Relaxed point defects in Bi2Ti4O11 (C2/m)

Each is one defect in a periodic cell, named by the atoms that it adds and removes. Nearby atoms may have rearranged, and its site needn't be the most stable one. Unless it was free, the lattice is the bulk crystal's, which may come from another functional.

One interstitial Li atom (Bi24LiO132Ti48, charge +1), relaxed in r2SCAN:
205
Lattice="14.7239 0 -0.006 0.9182 0 14.9175 -6.9028 -11.3296 7.4618" pbc="T T T"
O 0.006 -0.002 0.005
O 2.735 -0.002 0.376
Bi 4.789 -0.002 1.049
Ti 8.254 -1.883 1.623
Ti 0.893 -0.006 1.631
O 1.308 -1.891 1.786
O 8.676 -0.002 1.777
O 4.144 -1.9 2.467
O 11.506 -0.005 2.465
O -0.599 -3.78 2.649
O 6.763 -1.88 2.647
O 14.125 -0.002 2.645
O 2.259 -3.78 3.208
O 9.627 -1.893 3.207
O 2.272 -0.004 3.207
Ti 9.754 -3.786 3.502
Ti 2.387 -1.898 3.489
Ti 9.749 -0.006 3.487
Ti 5.394 -5.63 3.98
Ti -1.923 -3.781 3.971
Ti 5.441 -1.878 3.966
Ti 12.8 -0.007 3.967
O 5.565 -3.778 4.244
O -1.807 -5.667 4.265
O 12.919 -1.891 4.254
O 5.552 -0.002 4.256
O 1.06 -5.68 4.81
O 8.421 -3.802 4.812
O 1.068 -1.883 4.819
O -3.693 -7.554 5.005
O 3.678 -5.677 4.994
O 11.044 -3.78 4.994
O 3.684 -1.89 4.995
O 11.043 0.001 4.99
O -0.85 -7.555 5.688
O 6.494 -5.667 5.695
O -0.837 -3.778 5.676
O 6.522 -1.893 5.67
O 13.873 -0.002 5.675
Ti -0.429 -5.664 5.842
Ti 6.933 -3.784 5.843
Ti -0.428 -1.891 5.838
Ti 6.933 -0.003 5.836
Ti 6.911 -7.555 5.879
Bi -4.319 -9.454 6.444
Bi 3.041 -7.555 6.43
Bi 10.404 -5.65 6.438
Bi 3.037 -3.771 6.43
Bi 10.404 -1.888 6.411
Bi 3.045 -0.019 6.386
O -2.265 -9.451 7.099
O 5.104 -7.556 7.088
O -2.265 -5.657 7.098
O 5.089 -3.77 7.091
O 12.453 -1.895 7.084
O 5.086 0 7.084
O 7.886 -7.554 7.423
O 0.468 -9.446 7.461
O 0.469 -5.664 7.46
O 7.828 -3.778 7.46
O 0.459 -1.894 7.464
O 7.819 -0.003 7.458
O 3.195 -9.443 7.834
O -4.152 -7.555 7.846
O 3.197 -5.666 7.833
O 10.556 -3.777 7.833
O 3.186 -1.886 7.83
O 10.552 -0.003 7.82
Bi 5.242 -9.46 8.513
Bi -2.103 -7.552 8.508
Bi 5.243 -5.651 8.512
Bi 12.609 -3.775 8.504
Bi 5.238 -1.881 8.509
Bi 12.602 -0.001 8.489
Ti 1.356 -9.441 9.085
Ti 8.729 -7.555 9.095
Ti 1.356 -5.669 9.085
Ti 8.715 -3.774 9.086
Ti 1.352 -1.898 9.085
Ti 8.711 -0.001 9.08
O 9.134 -9.445 9.24
O 1.77 -7.555 9.239
O 9.134 -5.664 9.24
O 1.773 -3.778 9.239
O 9.13 -1.888 9.241
O 1.753 -0.005 9.255
O -2.757 -9.443 9.93
O 4.603 -7.553 9.926
O -2.757 -5.668 9.931
O 4.604 -3.776 9.926
O 11.966 -1.879 9.924
O 4.604 -0.009 9.927
O -0.137 -9.446 10.108
O 7.216 -7.555 10.077
O -0.137 -5.664 10.107
O 7.223 -3.777 10.106
O -0.139 -1.901 10.109
O 7.221 0.001 10.104
O 2.73 -9.444 10.663
O 10.085 -7.555 10.663
O 2.728 -5.666 10.664
O 10.094 -3.776 10.662
O 2.726 -1.888 10.668
O 10.077 -0.001 10.665
Ti -4.509 -9.45 10.948
Ti 10.215 -5.66 10.942
Ti 2.846 -3.775 10.949
Ti 10.209 -1.882 10.944
Ti 2.849 -7.555 10.951
Ti -1.46 -9.44 11.428
Ti 5.892 -7.554 11.42
Ti -1.459 -5.669 11.428
Ti 5.897 -3.773 11.428
Ti 13.263 -1.901 11.422
O 6.023 -9.442 11.709
O -1.347 -7.555 11.717
O 6.025 -5.667 11.709
O -1.351 -3.778 11.718
O 6.017 -1.889 11.716
O 13.388 -0.002 11.7
O 1.522 -11.327 12.273
O 8.89 -9.444 12.276
O 1.525 -7.556 12.279
O 8.891 -5.665 12.277
O 1.523 -3.781 12.274
O 8.889 -1.899 12.275
O 4.144 -7.554 12.445
O 11.507 -5.668 12.445
O -3.217 -9.442 12.452
O 4.141 -3.782 12.451
O 11.506 -1.889 12.451
O 4.142 -0.002 12.457
O -0.385 -9.444 13.135
O 6.979 -7.555 13.134
O -0.384 -5.666 13.134
O 6.97 -3.779 13.137
O -0.382 -1.888 13.134
O 6.985 -0.002 13.131
Ti 7.39 -9.444 13.281
Ti 0.029 -7.555 13.297
Ti 7.391 -5.666 13.281
Ti 0.031 -3.777 13.298
Ti 7.394 -1.889 13.293
Bi 3.484 -9.456 13.849
Bi -3.855 -7.553 13.836
Bi 3.48 -5.647 13.848
Bi 10.867 -3.758 13.841
Bi 3.5 -1.885 13.871
Bi 10.858 -0.007 13.887
O 5.532 -9.431 14.535
O -1.82 -7.554 14.542
O 5.53 -5.677 14.534
O 12.907 -3.782 14.54
O 5.549 -1.884 14.545
O 12.909 -0.008 14.547
O 8.263 -9.469 14.925
O 0.899 -7.555 14.929
O 8.262 -5.645 14.926
O 0.915 -3.778 14.921
O 8.28 -1.887 14.92
O -3.731 -9.435 15.294
O 3.619 -7.553 15.27
O 10.992 -5.675 15.287
O 3.648 -3.776 15.282
O 11.008 -1.894 15.285
Bi 5.656 -7.548 15.917
Bi -1.674 -9.447 15.958
Bi -1.675 -5.663 15.959
Bi 5.698 -3.768 15.951
Bi 13.06 -1.9 15.965
Ti 9.206 -9.475 16.502
Ti 1.813 -7.555 16.533
Ti 9.206 -5.634 16.502
Ti 1.809 -3.779 16.542
O 2.225 -9.443 16.701
O 9.536 -7.555 16.743
O 2.224 -5.666 16.702
O 9.573 -3.775 16.71
O 5.064 -9.477 17.39
O -2.283 -7.556 17.385
O 5.065 -5.638 17.387
O 12.425 -3.768 17.382
O 7.719 -9.373 17.599
O 0.336 -7.555 17.586
O 7.719 -5.737 17.6
O -4.14 -9.441 18.11
O 3.208 -7.555 18.099
Li 8.075 -7.555 18.058
O 10.586 -5.668 18.101
Ti -4.051 -11.325 18.425
Ti 3.297 -9.441 18.404
Ti 10.74 -7.555 18.419
Ti 3.296 -5.67 18.405
Ti -1.004 -11.328 18.889
Ti 6.313 -9.478 18.898
Ti -0.983 -7.554 18.893
O 6.494 -7.555 19.145
O -0.889 -9.443 19.183
O 9.25 -7.552 19.614
O -5.383 -11.312 19.737
O 1.979 -9.429 19.728
O 4.597 -9.433 19.912
O 7.416 -9.443 20.611
Ti 7.852 -11.326 20.761
Ti 0.49 -9.445 20.759
